Relaxed surfaces of Zr5Si4 (P41212)

Miller indices refer to the conventional cell with roughly a = 7.1 Å, c = 13.1 Å. A slab's termination, or an adsorbate's site, needn't be the most stable one. Unless it was free, the lattice is the bulk crystal's, which may come from another functional.

A (110) slab with Zr2 beyond the crystal's formula (Si64Zr82), relaxed in r2SCAN:
146
Lattice="13.0627 0 0 0 20.1963 0 0 0 26.6067" pbc="T T F"
Zr 2.855 3.36 7.957
Si 4.134 1.226 8.921
Si 8.677 4.496 8.913
Si 4.308 5.478 8.877
Si 8.927 8.936 8.92
Si 4.14 11.276 8.944
Si 8.675 14.589 8.909
Si 4.397 15.688 8.912
Si 8.932 19.02 8.925
Zr 6.543 0.001 9.027
Zr 6.515 10.078 9.021
Zr 6.064 3.321 9.323
Zr 6.949 6.769 9.291
Zr 6.084 13.422 9.298
Zr 6.986 16.885 9.291
Zr 9.263 1.733 9.363
Zr 3.801 8.337 9.357
Zr 9.259 11.83 9.373
Zr 3.801 18.446 9.354
Si 0.741 3.255 9.527
Si 12.328 6.804 9.693
Si 0.729 13.391 9.675
Si 12.351 16.9 9.686
Zr 11.315 4.333 9.878
Zr 1.697 5.718 9.919
Zr 11.328 14.439 9.881
Zr 1.75 15.858 9.884
Zr 1.692 0.788 10.038
Zr 11.377 9.326 10.012
Zr 1.695 10.868 10.03
Zr 11.377 19.421 10.022
Si 12.048 1.772 10.401
Si 1.008 8.313 10.402
Si 12.064 11.881 10.412
Si 1.008 18.419 10.405
Zr 9.783 6.82 10.675
Zr 3.271 13.368 10.692
Zr 9.799 16.924 10.68
Zr 3.27 3.292 10.829
Si 7.399 1.731 11.208
Si 5.662 8.356 11.195
Si 7.4 11.84 11.216
Si 5.668 18.454 11.193
Zr 8.162 4.316 11.55
Zr 8.15 14.432 11.549
Zr 4.896 0.731 11.556
Zr 4.904 5.783 11.554
Zr 8.166 9.351 11.553
Zr 4.901 10.835 11.58
Zr 4.915 15.866 11.553
Zr 8.177 19.453 11.566
Si 5.702 3.288 12.118
Si 7.385 6.804 12.092
Si 5.682 13.381 12.11
Si 7.388 16.912 12.098
Zr 13.061 0.001 12.481
Zr 10.211 1.761 12.537
Zr 0.408 3.297 12.477
Si 10.758 4.752 12.463
Si 2.284 5.381 12.498
Zr 12.659 6.796 12.524
Zr 2.847 8.33 12.542
Si 10.637 8.791 12.515
Zr 0.005 10.095 12.472
Si 2.433 11.4 12.531
Zr 0.423 13.407 12.52
Si 10.76 14.842 12.471
Si 2.304 15.466 12.472
Zr 12.658 16.891 12.524
Zr 2.856 18.436 12.536
Si 10.636 18.884 12.527
Si 2.43 1.27 12.551
Zr 10.206 11.856 12.559
Zr 3.675 3.291 14.048
Si 4.228 0.305 14.135
Zr 6.955 1.74 14.087
Si 8.964 3.747 14.076
Zr 6.537 5.052 14.135
Si 4.105 6.356 14.092
Zr 9.378 6.817 14.065
Zr 6.127 8.351 14.083
Si 8.815 9.766 14.109
Si 4.227 10.395 14.144
Zr 6.939 11.851 14.129
Zr 3.68 13.386 14.07
Si 8.962 13.877 14.056
Zr 6.53 15.146 14.126
Si 4.105 16.459 14.08
Zr 9.387 16.907 14.07
Zr 6.127 18.452 14.083
Si 8.835 19.877 14.135
Si 12.213 1.767 14.497
Si 0.854 8.344 14.515
Si 12.234 11.859 14.489
Si 0.857 18.431 14.509
Zr 11.432 4.312 15.027
Zr 1.646 15.89 15.041
Zr 1.618 0.715 15.058
Zr 1.634 5.796 15.054
Zr 11.435 9.364 15.053
Zr 1.631 10.831 15.057
Zr 11.427 14.416 15.051
Zr 11.446 19.477 15.054
Si 0.868 3.308 15.39
Si 12.193 6.791 15.412
Si 0.867 13.416 15.399
Si 12.199 16.89 15.414
Zr 9.802 11.855 15.778
Zr 9.803 1.779 15.914
Zr 3.252 8.327 15.931
Zr 3.267 18.419 15.927
Si 5.533 3.266 16.195
Si 7.54 6.834 16.205
Si 5.516 13.376 16.205
Si 7.539 16.925 16.202
Zr 8.226 4.279 16.577
Zr 4.845 5.822 16.595
Zr 8.223 14.359 16.569
Zr 4.846 15.922 16.584
Zr 4.796 0.708 16.725
Zr 8.228 9.43 16.688
Zr 4.784 10.814 16.729
Zr 8.281 19.486 16.722
Si 7.26 1.757 16.932
Si 5.796 8.343 16.914
Si 5.819 18.443 16.921
Si 7.272 11.892 17.079
Zr 2.728 3.317 17.234
Zr 2.732 13.414 17.244
Zr 12.615 1.726 17.309
Zr 10.332 6.811 17.25
Zr 0.418 8.378 17.316
Zr 12.596 11.826 17.284
Zr 10.332 16.897 17.253
Zr 0.454 18.458 17.316
Zr 13.047 5.069 17.586
Zr 0.011 15.146 17.58
Si 2.143 0.558 17.698
Si 10.671 3.871 17.663
Si 2.396 6.211 17.687
Si 10.84 9.669 17.73
Si 2.145 10.651 17.694
Si 10.666 13.921 17.686
Si 2.4 16.324 17.681
Si 10.928 19.655 17.694
Zr 9.387 11.787 18.65

A (110) slab with Si2Zr5 beyond the crystal's formula (Si78Zr100), relaxed in r2SCAN:
178
Lattice="13.0627 0 0 0 20.1963 0 0 0 26.6067" pbc="T T F"
Si 2.047 0.596 7.438
Si 10.941 9.531 7.402
Si 10.558 13.98 7.433
Si 11.017 19.622 7.435
Si 10.629 3.825 7.481
Zr 0.005 5.059 7.497
Si 2.462 6.306 7.473
Zr 13.056 15.155 7.451
Si 2.445 16.397 7.458
Zr 12.467 1.756 7.83
Zr 2.607 3.363 7.766
Zr 10.464 6.737 7.783
Zr 0.529 8.245 7.828
Zr 12.263 11.935 7.815
Zr 2.663 13.572 7.767
Zr 10.444 16.855 7.755
Zr 0.586 18.46 7.815
Si 4.065 1.254 8.815
Si 8.755 4.63 8.823
Si 4.293 5.433 8.83
Si 8.97 8.825 8.809
Si 4.107 11.386 8.812
Si 8.743 14.775 8.805
Si 4.318 15.607 8.793
Si 8.994 18.967 8.811
Zr 6.53 0.018 8.922
Zr 6.517 10.089 8.9
Zr 9.454 11.814 9.129
Zr 3.593 18.509 9.145
Zr 9.465 1.708 9.16
Zr 6.034 3.291 9.248
Zr 7.011 6.791 9.244
Zr 3.636 8.32 9.207
Zr 6.037 13.416 9.22
Zr 7.022 16.932 9.223
Si 0.729 3.343 9.646
Si 0.721 13.439 9.567
Si 12.326 16.862 9.628
Si 12.322 6.74 9.668
Zr 1.619 10.873 9.905
Zr 11.315 14.396 10.047
Zr 1.619 0.763 10.098
Zr 11.313 4.28 10.095
Zr 1.738 5.803 10.085
Zr 11.452 9.333 10.054
Zr 1.731 15.906 10.054
Zr 11.44 19.44 10.095
Si 0.994 8.349 10.526
Si 12.089 11.865 10.537
Si 12.088 1.761 10.581
Si 0.968 18.434 10.56
Zr 3.259 13.401 10.738
Zr 3.266 3.294 10.792
Zr 9.793 6.794 10.783
Zr 9.794 16.909 10.77
Si 7.446 1.735 11.048
Si 5.627 8.371 11.048
Si 7.461 11.836 11.014
Si 5.614 18.481 11.029
Zr 4.868 0.769 11.442
Zr 8.19 9.338 11.425
Zr 4.901 10.869 11.42
Zr 8.193 19.443 11.434
Zr 8.2 4.291 11.511
Zr 4.871 5.797 11.489
Zr 8.193 14.406 11.463
Zr 4.862 15.913 11.464
Si 5.716 3.289 12.05
Si 7.35 6.81 12.036
Si 5.712 13.395 12.004
Si 7.345 16.921 12.019
Zr 0.009 10.098 12.545
Si 2.435 11.363 12.495
Si 2.441 1.291 12.591
Zr 10.236 1.759 12.608
Zr 0.442 3.299 12.615
Si 10.748 4.73 12.619
Si 2.315 5.365 12.604
Zr 12.626 6.801 12.592
Zr 2.834 8.347 12.556
Si 10.626 8.811 12.559
Zr 10.243 11.839 12.554
Zr 0.447 13.393 12.562
Si 10.748 14.829 12.581
Si 2.309 15.468 12.581
Zr 12.616 16.893 12.594
Zr 2.816 18.454 12.575
Si 10.617 18.906 12.584
Zr 13.061 20.193 12.599
Si 4.216 0.319 14.026
Zr 6.979 1.754 14.045
Si 4.095 6.336 14.048
Zr 6.094 8.347 14.014
Si 8.846 9.783 14.003
Si 4.216 10.417 13.988
Zr 6.973 11.848 13.992
Zr 3.705 13.388 13.999
Si 8.972 13.856 14.016
Zr 6.529 15.15 14.008
Si 4.086 16.438 14.023
Zr 9.348 16.889 14.032
Zr 6.084 18.451 14.013
Si 8.84 19.875 14.026
Zr 3.712 3.308 14.053
Si 8.966 3.784 14.112
Zr 6.541 5.049 14.062
Zr 9.366 6.801 14.05
Si 12.243 1.753 14.603
Si 0.819 8.337 14.571
Si 12.248 11.859 14.557
Si 0.814 18.423 14.588
Zr 1.662 0.741 15.144
Zr 11.403 9.35 15.117
Zr 1.669 10.857 15.096
Zr 11.394 19.431 15.143
Zr 11.433 4.279 15.187
Zr 1.658 5.81 15.181
Zr 11.4 14.378 15.165
Zr 1.662 15.9 15.173
Si 0.93 3.311 15.592
Si 12.159 6.776 15.558
Si 0.915 13.412 15.559
Si 12.145 16.863 15.578
Zr 3.262 8.353 15.823
Zr 9.797 11.853 15.814
Zr 3.263 18.434 15.837
Zr 9.79 1.746 15.869
Si 5.556 13.386 16.026
Si 7.5 16.909 16.047
Si 5.557 3.282 16.07
Si 7.525 6.798 16.081
Zr 8.269 9.344 16.522
Zr 4.782 10.867 16.512
Zr 8.15 14.384 16.509
Zr 4.909 15.904 16.511
Zr 4.784 0.751 16.56
Zr 4.921 5.815 16.553
Zr 8.262 19.438 16.552
Zr 8.15 4.275 16.701
Si 5.791 8.407 16.939
Si 7.252 1.708 17.04
Si 7.26 11.805 16.96
Si 5.795 18.481 16.979
Zr 12.569 1.731 17.387
Zr 10.167 6.827 17.399
Zr 0.479 8.356 17.362
Zr 12.566 11.856 17.358
Zr 2.934 13.439 17.446
Zr 0.491 18.411 17.384
Zr 2.922 3.333 17.477
Zr 10.125 16.835 17.462
Zr 13.048 5.058 17.707
Zr -0.001 15.129 17.685
Si 2.212 0.372 17.802
Si 10.638 3.761 17.794
Si 2.439 6.322 17.797
Si 10.825 9.714 17.777
Si 2.224 10.517 17.784
Si 10.596 13.893 17.791
Si 2.463 16.376 17.796
Si 10.85 19.737 17.814
Zr 9.194 1.575 18.84
Zr 5.732 3.212 18.792
Zr 7.06 6.903 18.778
Zr 3.933 8.41 18.824
Zr 9.138 11.784 18.841
Zr 5.935 13.391 18.777
Zr 7.117 16.883 18.792
Zr 3.912 18.488 18.852
Si 8.993 8.841 19.134
Zr 6.536 10.088 19.109
Si 4.098 11.322 19.125
Si 8.976 18.946 19.149
Si 4.027 1.167 19.174
Si 4.41 5.616 19.205
Si 8.578 14.551 19.169
Si 4.485 15.721 19.172
Zr 6.524 20.188 19.156

A (110) slab with Zr2 beyond the crystal's formula (Si32Zr42), relaxed in r2SCAN:
74
Lattice="10.0981 0 0 0 13.0627 0 0 0 25.0981" pbc="T T F"
Zr 1.707 3.068 7.68
Zr 8.391 9.995 7.68
Si 6.835 5.435 8.063
Si 3.263 7.628 8.063
Zr 9.394 4.902 8.289
Zr 4.304 5.068 8.276
Zr 5.794 7.994 8.276
Zr 0.704 8.161 8.289
Si 1.787 5.662 8.774
Si 8.311 7.401 8.774
Si 9.668 2.256 9.07
Si 3.845 2.473 9.089
Si 6.253 10.59 9.089
Si 0.43 10.807 9.07
Zr 5.049 0 9.172
Zr 6.785 2.876 9.407
Zr 3.313 10.186 9.407
Zr 1.739 0.527 9.52
Zr 8.359 12.536 9.52
Zr 1.726 3.663 10.764
Si 8.854 4.079 10.796
Si 4.691 4.257 10.799
Zr 0 6.531 10.778
Si 5.407 8.806 10.799
Si 1.244 8.984 10.796
Zr 8.372 9.4 10.764
Zr 6.797 6.117 10.871
Zr 3.301 6.946 10.871
Si 6.757 0.799 11.272
Si 3.341 12.263 11.272
Zr 4.297 1.699 11.731
Zr 5.802 11.364 11.731
Zr 9.311 1.579 11.763
Zr 0.787 11.483 11.763
Si 1.753 1.003 12.261
Si 8.345 12.06 12.261
Zr 6.791 3.266 12.549
Zr 3.307 9.797 12.549
Si 1.753 5.528 12.837
Si 8.345 7.535 12.837
Zr 9.311 4.952 13.336
Zr 0.787 8.111 13.336
Zr 4.297 4.832 13.367
Zr 5.802 8.23 13.367
Si 6.757 5.732 13.826
Si 3.341 7.331 13.826
Zr 6.797 0.414 14.227
Zr 3.301 12.648 14.227
Zr 0 0 14.32
Si 4.691 2.274 14.299
Si 8.854 2.452 14.302
Zr 1.726 2.869 14.334
Zr 8.372 10.194 14.334
Si 1.244 10.61 14.302
Si 5.407 10.789 14.299
Zr 1.739 6.005 15.579
Zr 8.359 7.058 15.579
Zr 6.785 3.655 15.691
Zr 3.313 9.408 15.691
Zr 5.049 6.531 15.926
Si 3.845 4.058 16.009
Si 9.668 4.275 16.028
Si 0.43 8.787 16.028
Si 6.253 9.004 16.009
Si 1.787 0.87 16.324
Si 8.311 12.193 16.324
Zr 4.304 1.463 16.822
Zr 9.394 1.63 16.809
Zr 0.704 11.433 16.809
Zr 5.794 11.6 16.822
Si 6.835 1.097 17.035
Si 3.263 11.966 17.035
Zr 1.707 3.464 17.418
Zr 8.391 9.599 17.418

A (110) slab with Si2Zr11 beyond the crystal's formula (Si62Zr86), relaxed in r2SCAN:
148
Lattice="13.0627 0 0 0 20.1963 0 0 0 26.6067" pbc="T T F"
Zr 2.867 3.34 7.965
Zr 10.212 6.712 7.961
Zr 2.801 13.494 7.96
Si 4.175 1.219 8.935
Si 8.766 4.598 8.878
Si 4.301 5.468 8.875
Si 8.92 8.847 8.906
Si 4.1 11.348 8.886
Si 8.627 14.577 8.883
Si 4.253 15.585 8.911
Si 9.022 18.984 8.914
Zr 6.503 10.08 9.041
Zr 6.6 20.17 9.041
Zr 6.092 3.321 9.336
Zr 6.982 6.754 9.33
Zr 6.033 13.43 9.324
Zr 6.988 16.881 9.311
Zr 9.308 1.701 9.377
Zr 3.78 8.356 9.364
Zr 9.261 11.839 9.365
Zr 3.795 18.446 9.387
Si 0.756 3.24 9.536
Si 12.317 6.831 9.538
Si 0.683 13.436 9.538
Zr 11.365 4.349 9.934
Zr 1.705 5.721 9.927
Zr 11.174 14.35 9.894
Zr 1.721 0.78 10.03
Zr 11.366 9.301 10.018
Zr 1.653 10.928 10.004
Zr 1.662 15.897 9.974
Zr 11.469 19.346 10.022
Si 12.023 1.727 10.369
Si 1.036 8.341 10.366
Si 12.009 11.867 10.384
Si 1.063 18.435 10.436
Zr 9.817 16.879 10.734
Zr 3.289 3.294 10.825
Zr 9.784 6.787 10.825
Zr 3.247 13.427 10.81
Si 7.427 1.714 11.216
Si 5.652 8.368 11.196
Si 7.377 11.829 11.197
Si 5.695 18.461 11.201
Zr 8.169 4.297 11.548
Zr 4.896 5.791 11.543
Zr 8.162 9.347 11.539
Zr 4.87 10.853 11.527
Zr 8.175 14.405 11.546
Zr 8.214 19.418 11.54
Zr 4.92 0.741 11.568
Zr 4.915 15.899 11.553
Si 5.713 3.29 12.132
Si 7.355 6.799 12.123
Si 5.695 13.394 12.115
Si 7.413 16.896 12.095
Si 2.444 1.265 12.549
Zr 0.416 3.283 12.485
Si 10.777 4.712 12.505
Si 2.283 5.374 12.499
Zr 12.65 6.797 12.483
Si 10.631 8.824 12.538
Zr 13.058 10.101 12.459
Si 2.413 11.393 12.528
Zr 0.389 13.421 12.463
Si 10.804 14.842 12.451
Si 2.293 15.503 12.503
Zr 12.694 16.907 12.523
Si 10.674 18.865 12.506
Zr 0.012 20.19 12.471
Zr 10.212 1.734 12.566
Zr 2.847 8.349 12.555
Zr 10.206 11.852 12.557
Zr 2.882 18.469 12.562
Zr 3.675 3.295 14.05
Zr 3.68 13.413 14.041
Zr 9.414 16.875 14.045
Zr 6.921 1.726 14.144
Si 8.944 3.754 14.079
Zr 6.527 5.047 14.148
Si 4.1 6.323 14.069
Zr 9.379 6.799 14.051
Zr 6.119 8.35 14.124
Si 8.814 9.774 14.108
Si 4.246 10.436 14.102
Zr 6.947 11.864 14.122
Si 8.975 13.882 14.058
Zr 6.544 15.153 14.136
Si 4.143 16.478 14.101
Zr 6.162 18.437 14.084
Si 8.824 19.84 14.104
Si 4.273 0.305 14.156
Si 12.226 1.753 14.492
Si 0.824 8.348 14.484
Si 12.244 11.857 14.474
Si 0.881 18.448 14.511
Zr 11.452 14.406 15.039
Zr 1.644 0.742 15.06
Zr 11.402 4.294 15.08
Zr 1.631 5.8 15.068
Zr 11.427 9.356 15.063
Zr 1.638 10.85 15.058
Zr 1.682 15.925 15.066
Zr 11.447 19.445 15.054
Si 0.846 3.318 15.41
Si 12.184 6.779 15.41
Si 0.896 13.433 15.391
Si 12.226 16.882 15.406
Zr 9.778 1.72 15.796
Zr 3.252 8.36 15.782
Zr 9.821 11.853 15.782
Zr 3.285 18.465 15.872
Si 5.477 3.28 16.223
Si 7.567 6.806 16.24
Si 5.492 13.421 16.237
Si 7.594 16.909 16.171
Zr 8.184 4.22 16.602
Zr 4.834 5.847 16.589
Zr 8.253 14.367 16.576
Zr 4.938 15.997 16.585
Zr 8.194 19.447 16.633
Zr 4.643 0.797 16.713
Zr 8.236 9.427 16.679
Zr 4.834 10.798 16.673
Si 7.215 1.711 17.069
Si 5.786 8.316 17.068
Si 7.287 11.908 17.071
Zr 2.73 3.308 17.242
Zr 10.311 6.791 17.243
Zr 2.777 13.446 17.23
Zr 10.326 16.897 17.22
Zr 12.564 1.717 17.283
Zr 0.45 8.393 17.277
Zr 12.624 11.826 17.27
Zr 0.457 18.463 17.296
Zr 13.035 5.067 17.565
Zr 0.068 15.174 17.566
Si 2.096 0.57 17.724
Si 10.631 3.8 17.721
Si 2.388 6.3 17.701
Si 10.832 9.679 17.731
Si 2.234 10.549 17.729
Si 10.706 13.928 17.672
Si 2.491 16.359 17.693
Si 10.784 19.758 17.696
Zr 9.333 1.653 18.647
Zr 3.68 8.435 18.646
Zr 9.399 11.808 18.641

A (110) slab with Si2Zr9 beyond the crystal's formula (Si62Zr84), relaxed in r2SCAN:
146
Lattice="13.0627 0 0 0 20.1963 0 0 0 26.6067" pbc="T T F"
Zr 2.859 3.372 7.949
Zr 10.18 6.758 7.956
Si 4.151 1.24 8.911
Si 8.751 4.628 8.867
Si 4.287 5.498 8.864
Si 8.884 8.884 8.926
Si 4.052 11.323 8.945
Si 8.728 14.608 8.947
Si 4.461 15.731 8.907
Si 8.963 19.007 8.919
Zr 6.579 0.02 9.025
Zr 6.456 10.115 9.042
Zr 6.078 3.339 9.317
Zr 6.959 6.774 9.323
Zr 6.071 13.432 9.334
Zr 7.019 16.889 9.3
Zr 9.286 1.731 9.367
Zr 3.748 8.394 9.374
Zr 9.24 11.845 9.394
Zr 3.811 18.453 9.362
Si 0.746 3.26 9.52
Si 12.292 6.863 9.529
Si 12.419 16.794 9.673
Zr 11.357 4.376 9.903
Zr 1.681 5.749 9.908
Zr 11.341 14.349 9.94
Zr 1.903 15.923 9.909
Zr 1.703 0.785 10.017
Zr 11.34 9.327 10.026
Zr 1.602 10.952 10.04
Zr 11.426 19.378 9.986
Si 12.036 1.756 10.36
Si 1.032 8.374 10.368
Si 1.046 18.405 10.394
Si 12.024 11.866 10.476
Zr 9.836 16.89 10.666
Zr 3.269 3.304 10.808
Zr 9.763 6.803 10.818
Zr 3.266 13.409 10.769
Si 7.402 1.728 11.195
Si 5.627 8.378 11.207
Si 7.376 11.843 11.233
Si 5.697 18.464 11.197
Zr 4.905 0.745 11.542
Zr 8.156 4.303 11.536
Zr 4.877 5.797 11.536
Zr 8.13 9.355 11.56
Zr 4.859 10.864 11.572
Zr 8.155 14.419 11.568
Zr 4.915 15.885 11.574
Zr 8.209 19.446 11.554
Si 5.695 3.297 12.109
Si 7.335 6.805 12.115
Si 5.67 13.394 12.129
Si 7.413 16.911 12.102
Si 2.43 1.271 12.53
Zr 10.21 1.754 12.521
Zr 0.391 3.293 12.466
Si 10.767 4.712 12.475
Si 2.257 5.389 12.48
Zr 12.633 6.8 12.475
Si 10.61 8.821 12.547
Zr 13.05 10.098 12.478
Si 2.398 11.42 12.528
Zr 0.404 13.401 12.523
Si 10.768 14.833 12.483
Si 2.285 15.46 12.47
Zr 12.7 16.883 12.515
Zr 2.88 18.437 12.538
Si 10.668 18.865 12.498
Zr 0.01 20.187 12.458
Zr 2.829 8.359 12.565
Zr 10.179 11.83 12.589
Zr 3.648 3.317 14.017
Zr 9.36 6.788 14.041
Si 4.236 0.314 14.124
Zr 6.935 1.747 14.084
Si 8.929 3.727 14.078
Zr 6.518 5.049 14.129
Si 4.079 6.326 14.06
Zr 6.102 8.347 14.132
Si 8.789 9.758 14.127
Si 4.235 10.435 14.131
Zr 6.922 11.855 14.141
Zr 3.679 13.393 14.086
Si 8.962 13.876 14.077
Zr 6.541 15.157 14.149
Si 4.136 16.478 14.109
Zr 9.412 16.906 14.068
Zr 6.168 18.46 14.092
Si 8.817 19.884 14.137
Si 12.201 1.753 14.478
Si 0.804 8.342 14.491
Si 12.226 11.85 14.498
Si 0.881 18.433 14.505
Zr 1.624 0.728 15.039
Zr 11.391 4.283 15.034
Zr 1.599 5.792 15.047
Zr 11.447 19.459 15.033
Zr 11.409 9.35 15.07
Zr 1.624 10.844 15.07
Zr 11.436 14.402 15.065
Zr 1.678 15.898 15.053
Si 0.845 3.305 15.374
Si 12.158 6.769 15.4
Si 0.871 13.419 15.411
Si 12.229 16.88 15.41
Zr 9.797 1.739 15.838
Zr 3.231 8.344 15.788
Zr 9.8 11.843 15.798
Zr 3.305 18.454 15.941
Si 5.492 3.281 16.13
Si 7.564 6.773 16.239
Si 5.505 13.391 16.247
Si 7.577 16.939 16.213
Zr 8.133 4.196 16.567
Zr 4.808 5.821 16.581
Zr 8.235 14.362 16.59
Zr 4.895 15.965 16.621
Zr 4.809 0.798 16.667
Zr 8.213 9.398 16.699
Zr 4.826 10.771 16.704
Zr 8.435 19.421 16.698
Si 5.888 18.549 16.934
Si 5.761 8.285 17.078
Si 7.277 11.887 17.087
Zr 2.708 3.302 17.213
Zr 10.279 6.754 17.233
Zr 2.754 13.416 17.239
Zr 10.342 16.89 17.244
Zr 12.602 1.715 17.273
Zr 0.428 8.373 17.283
Zr 12.609 11.809 17.29
Zr 0.488 18.454 17.307
Zr 12.987 5.032 17.565
Zr 0.047 15.128 17.582
Si 2.196 0.54 17.66
Si 10.583 3.824 17.662
Si 2.352 6.263 17.681
Si 10.819 9.65 17.742
Si 2.22 10.519 17.739
Si 10.682 13.907 17.695
Si 2.432 16.337 17.687
Si 10.993 19.612 17.7
Zr 3.649 8.389 18.65
Zr 9.39 11.775 18.658

A (110) slab with Si2Zr5 beyond the crystal's formula (Si38Zr50), relaxed in r2SCAN:
88
Lattice="10.0981 0 0 0 13.0627 0 0 0 26.6067" pbc="T T F"
Si 0.546 10.946 7.411
Si 3.781 2.472 7.475
Si 6.206 10.556 7.457
Zr 5.03 13.06 7.479
Zr 1.849 0.521 7.827
Zr 6.638 2.655 7.782
Zr 3.332 10.457 7.785
Zr 8.246 12.27 7.829
Si 8.812 4.105 8.831
Si 4.624 4.313 8.829
Si 5.426 8.735 8.835
Si 1.249 8.971 8.823
Zr 10.088 6.52 8.92
Zr 8.376 9.451 9.15
Zr 1.76 3.636 9.216
Zr 6.786 6.044 9.25
Zr 3.278 7 9.245
Si 6.758 0.718 9.586
Si 3.35 12.319 9.665
Zr 9.321 1.617 9.924
Zr 4.301 1.73 10.07
Zr 5.807 11.307 10.072
Zr 0.762 11.454 10.062
Si 1.751 0.996 10.526
Si 8.332 12.085 10.558
Zr 6.801 3.26 10.763
Zr 3.291 9.791 10.784
Si 8.353 7.465 11.048
Si 1.717 5.623 11.062
Zr 9.322 4.905 11.444
Zr 0.751 8.188 11.441
Zr 4.292 4.871 11.49
Zr 5.792 8.196 11.508
Si 6.801 5.714 12.038
Si 3.276 7.349 12.038
Si 8.837 2.435 12.509
Zr 0.003 0.009 12.553
Zr 6.807 0.447 12.576
Si 4.737 2.315 12.59
Zr 1.752 2.834 12.558
Zr 8.339 10.235 12.587
Si 1.284 10.624 12.564
Si 5.362 10.744 12.604
Zr 3.298 12.624 12.585
Zr 6.808 3.703 14.02
Si 3.765 4.093 14.043
Si 9.785 4.213 14.003
Zr 1.751 6.093 14.022
Zr 8.34 6.978 14.031
Si 0.313 8.847 14.017
Zr 3.297 9.365 14.049
Zr 5.046 6.54 14.054
Si 6.31 8.967 14.097
Si 1.773 0.818 14.569
Si 8.346 12.245 14.569
Zr 9.355 1.665 15.098
Zr 0.757 11.402 15.117
Zr 4.298 1.656 15.166
Zr 5.825 11.437 15.163
Si 3.332 12.155 15.545
Si 6.794 0.934 15.559
Zr 1.758 3.259 15.823
Zr 8.346 9.792 15.844
Si 6.815 5.553 16.049
Si 3.298 7.527 16.08
Zr 9.34 4.775 16.535
Zr 4.287 4.923 16.545
Zr 0.748 8.261 16.537
Zr 5.826 8.148 16.683
Si 1.699 5.787 16.942
Si 8.389 7.249 17.021
Zr 1.771 0.469 17.361
Zr 3.289 10.167 17.391
Zr 8.361 12.576 17.357
Zr 6.772 2.919 17.457
Zr 5.059 13.051 17.686
Si 9.721 2.204 17.772
Si 3.8 2.44 17.783
Si 6.335 10.636 17.776
Si 0.425 10.844 17.778
Zr 1.717 3.925 18.822
Zr 6.901 5.738 18.778
Zr 3.2 7.053 18.78
Zr 8.51 9.186 18.824
Si 8.941 4.024 19.15
Zr 0.019 6.529 19.128
Si 1.268 9.003 19.132
Si 4.503 4.415 19.196
